Relaxed crystal structures

BiMo2O7 (P4/nbm), relaxed in r2SCAN+rVV10:
{"group": "P4/nbm", "origin": 2, "cell": {"a": 5.233, "c": 11.256}, "sites": [["Bi", "2c", 0.75, 0.25, 0], ["Mo", "4g", 0.25, 0.25, 0.2174], ["O", "2a", 0.25, 0.25, 0], ["O", "4g", 0.25, 0.25, 0.365], ["O", "8m", 0.0538, 0.9462, 0.1767]]}

BiMo2O7 (Cmcm), relaxed in r2SCAN+rVV10:
{"group": "Cmcm", "cell": {"a": 3.812, "b": 25.53, "c": 5.532}, "sites": [["Bi", "4c", 0, 0.2854, 0.25], ["Mo", "4c", 0, 0.1506, 0.25], ["Mo", "4c", 0, 0.9512, 0.25], ["O", "4a", 0, 0, 0], ["O", "4c", 0, 0.4481, 0.25], ["O", "4c", 0, 0.6579, 0.25], ["O", "8f", 0, 0.1062, 0.5013], ["O", "8f", 0, 0.2136, 0.0169]]}

BiMo2O7 (Cmcm), relaxed in r2SCAN+rVV10:
{"group": "Cmcm", "cell": {"a": 3.786, "b": 37.027, "c": 3.744}, "sites": [["O", "4c", 0.5, 0.2502, 0.25], ["Bi", "4c", 0.5, 0.2154, 0.75], ["O", "4c", 0, 0.1913, 0.25], ["Mo", "4c", 0, 0.1414, 0.25], ["O", "4c", 0.5, 0.141, 0.25], ["O", "4c", 0, 0.1358, 0.75], ["O", "4c", 0, 0.0847, 0.25], ["Mo", "4c", 0, 0.0377, 0.25], ["O", "4c", 0.5, 0.035, 0.25], ["O", "4c", 0, 0.0233, 0.75]]}

BiMo2O7 (P21), relaxed in r2SCAN+rVV10:
{"group": "P2_1", "cell": {"a": 5.317, "b": 5.349, "c": 28.073, "beta": 95.4}, "sites": [["Bi", "2a", 0.0062, 0, 0.0457], ["Bi", "2a", 0.2677, 0.9783, 0.5003], ["Bi", "2a", 0.4623, 0.0075, 0.9531], ["Mo", "2a", 0.0683, 0.498, 0.1469], ["Mo", "2a", 0.16, 0.3983, 0.2788], ["Mo", "2a", 0.2025, 0.4222, 0.4167], ["Mo", "2a", 0.2863, 0.4215, 0.5832], ["Mo", "2a", 0.3455, 0.4045, 0.7216], ["Mo", "2a", 0.4449, 0.4951, 0.8535], ["O", "2a", 0.0073, 0.7063, 0.4385], ["O", "2a", 0.0102, 0.9603, 0.9184], ["O", "2a", 0.0711, 0.7079, 0.5627], ["O", "2a", 0.0839, 0.1935, 0.7183], ["O", "2a", 0.1176, 0.2549, 0.8421], ["O", "2a", 0.1233, 0.6888, 0.7229], ["O", "2a", 0.1396, 0.4337, 0.3559], ["O", "2a", 0.1575, 0.4141, 0.2146], ["O", "2a", 0.238, 0.7588, 0.8478], ["O", "2a", 0.2445, 0.2365, 0.9998], ["O", "2a", 0.2563, 0.7369, 0.9999], ["O", "2a", 0.2601, 0.1483, 0.1396], ["O", "2a", 0.2798, 0.4261, 0.644], ["O", "2a", 0.3141, 0.3984, 0.5], ["O", "2a", 0.3646, 0.6548, 0.1401], ["O", "2a", 0.3795, 0.1495, 0.2938], ["O", "2a", 0.3949, 0.4359, 0.9172], ["O", "2a", 0.414, 0.1204, 0.4256], ["O", "2a", 0.422, 0.6475, 0.2856], ["O", "2a", 0.4314, 0.4333, 0.7855], ["O", "2a", 0.4879, 0.1196, 0.5747]]}

BiMo2O7 (P-1), relaxed in r2SCAN+rVV10:
{"group": "P-1", "cell": {"a": 6.833, "b": 7.281, "c": 6.553, "alpha": 112.42, "beta": 89.21, "gamma": 75.81}, "sites": [["Bi", "2i", 0.7961, 0.4296, 0.4608], ["Mo", "2i", 0.9916, 0.1753, -0.105], ["Mo", "2i", 0.4541, 0.3005, -0.1595], ["O", "2i", -0.0531, 0.111, 0.1941], ["O", "2i", 0.8445, 0.4245, 0.1083], ["O", "2i", 0.9681, 0.2173, 0.6545], ["O", "2i", 0.2488, 0.1992, -0.0566], ["O", "2i", 0.6777, 0.1231, 0.8344], ["O", "2i", 0.4276, 0.4893, 0.1658], ["O", "2i", 0.3957, 0.246, 0.5668]]}

BiMo2O7 (P21/m), relaxed in r2SCAN+rVV10:
{"group": "P2_1/m", "cell": {"a": 3.891, "b": 5.499, "c": 12.785, "beta": 98.13}, "sites": [["Bi", "2e", 0.2623, 0.25, 0.572], ["Mo", "2e", 0.2015, 0.25, 0.3018], ["Mo", "2e", 1.0007, 0.25, 0.9017], ["O", "2a", 0, 0, 0], ["O", "2e", 0.4553, 0.25, 0.8957], ["O", "2e", 0.6641, 0.25, 0.3152], ["O", "4f", 0.1052, 0.5013, 0.2128], ["O", "4f", 0.2113, 0.0162, 0.4278]]}

BiMo2O7 (P-1), relaxed in r2SCAN+rVV10:
{"group": "P-1", "cell": {"a": 5.309, "b": 5.305, "c": 18.606, "alpha": 84.94, "beta": 86.26, "gamma": 89.65}, "sites": [["Bi", "2i", 0.5229, 0.7802, 0.4297], ["Bi", "2i", 1.0014, 0.277, 0.4306], ["Mo", "2i", 0.0374, 0.822, 0.2811], ["Mo", "2i", 0.5396, 0.3169, 0.2809], ["Mo", "2i", 0.109, 0.8508, 0.0753], ["Mo", "2i", 0.6069, 0.3517, 0.0752], ["O", "2i", 0.2501, 0.0011, 0.4994], ["O", "2i", 0.7488, 0.4995, 0.5006], ["O", "2i", 0.0039, 0.7799, 0.3807], ["O", "2i", 0.5696, 0.2584, 0.3795], ["O", "2i", 0.3366, 0.0173, 0.2838], ["O", "2i", 0.7535, 0.604, 0.2768], ["O", "2i", 0.2588, 0.5137, 0.2787], ["O", "2i", 0.8484, 0.1028, 0.2661], ["O", "2i", 0.097, 0.8226, 0.1698], ["O", "2i", 0.5696, 0.3298, 0.17], ["O", "2i", 0.3641, 0.099, 0.0686], ["O", "2i", 0.855, 0.6063, 0.0721], ["O", "2i", 0.36, 0.6064, 0.0454], ["O", "2i", 0.8688, 0.1145, 0.0474]]}

BiMo2O7 (P21/m), relaxed in r2SCAN+rVV10:
{"group": "P2_1/m", "cell": {"a": 3.88, "b": 5.493, "c": 25.452, "beta": 90.39}, "sites": [["Bi", "2e", 0.4748, 0.25, 0.3172], ["Bi", "2e", 0.0027, 0.75, 0.3886], ["Mo", "2e", 0.9533, 0.75, 0.0492], ["Mo", "2e", 0.0632, 0.25, 0.1498], ["Mo", "2e", 0.9432, 0.75, 0.2535], ["Mo", "2e", 0.5043, 0.25, 0.4504], ["O", "2a", 0, 0, 0], ["O", "2e", 0.4982, 0.75, 0.0518], ["O", "4f", 0.0094, 0.4966, 0.1046], ["O", "2e", 0.5134, 0.25, 0.1576], ["O", "4f", 0.0004, 0.0036, 0.211], ["O", "2e", 0.4899, 0.75, 0.2612], ["O", "4f", 0.998, 0.5173, 0.3167], ["O", "4f", 0.4955, 0.487, 0.3888], ["O", "2e", -0.0008, 0.25, 0.4474], ["O", "2d", 0.5, 0, 0.5]]}

BiMo2O7 (Pnma), relaxed in r2SCAN+rVV10:
{"group": "Pbnm", "cell": {"a": 3.884, "b": 25.337, "c": 5.5}, "sites": [["Bi", "4c", 0.4727, 0.7858, 0.25], ["Mo", "4c", 0.0595, 0.1509, 0.25], ["Mo", "4c", 0.0455, 0.9509, 0.25], ["O", "4a", 0, 0, 0], ["O", "4c", 0.5041, 0.9478, 0.25], ["O", "4c", 0.5174, 0.1576, 0.25], ["O", "8d", 0.0061, 0.1064, 0.5012], ["O", "8d", 0.0142, 0.2139, 0.0159]]}

Mo3O8 (Cmmm), relaxed in r2SCAN+rVV10:
{"group": "Cmmm", "cell": {"a": 20.423, "b": 3.78, "c": 3.77}, "sites": [["Mo", "2a", 0, 0, 0], ["Mo", "4g", 0.184, 0, 0], ["O", "2d", 0, 0, 0.5], ["O", "2b", 0.5, 0, 0], ["O", "4g", 0.0984, 0, 0], ["O", "4h", 0.1897, 0, 0.5], ["O", "4g", 0.7065, 0, 0]]}

BiMo2O7 (P21/m), relaxed in r2SCAN+U+rVV10:
{"group": "P2_1/m", "cell": {"a": 3.91, "b": 5.503, "c": 12.784, "beta": 98.12}, "sites": [["Bi", "2e", 0.2579, 0.25, 0.5719], ["Mo", "2e", 0.2068, 0.25, 0.302], ["Mo", "2e", 0.0052, 0.25, 0.9018], ["O", "2a", 0, 0, 0], ["O", "2e", 0.4543, 0.25, 0.8936], ["O", "2e", 0.6651, 0.25, 0.3169], ["O", "4f", 0.1057, 0.5002, 0.2136], ["O", "4f", 0.2104, 0.0163, 0.4279]]}
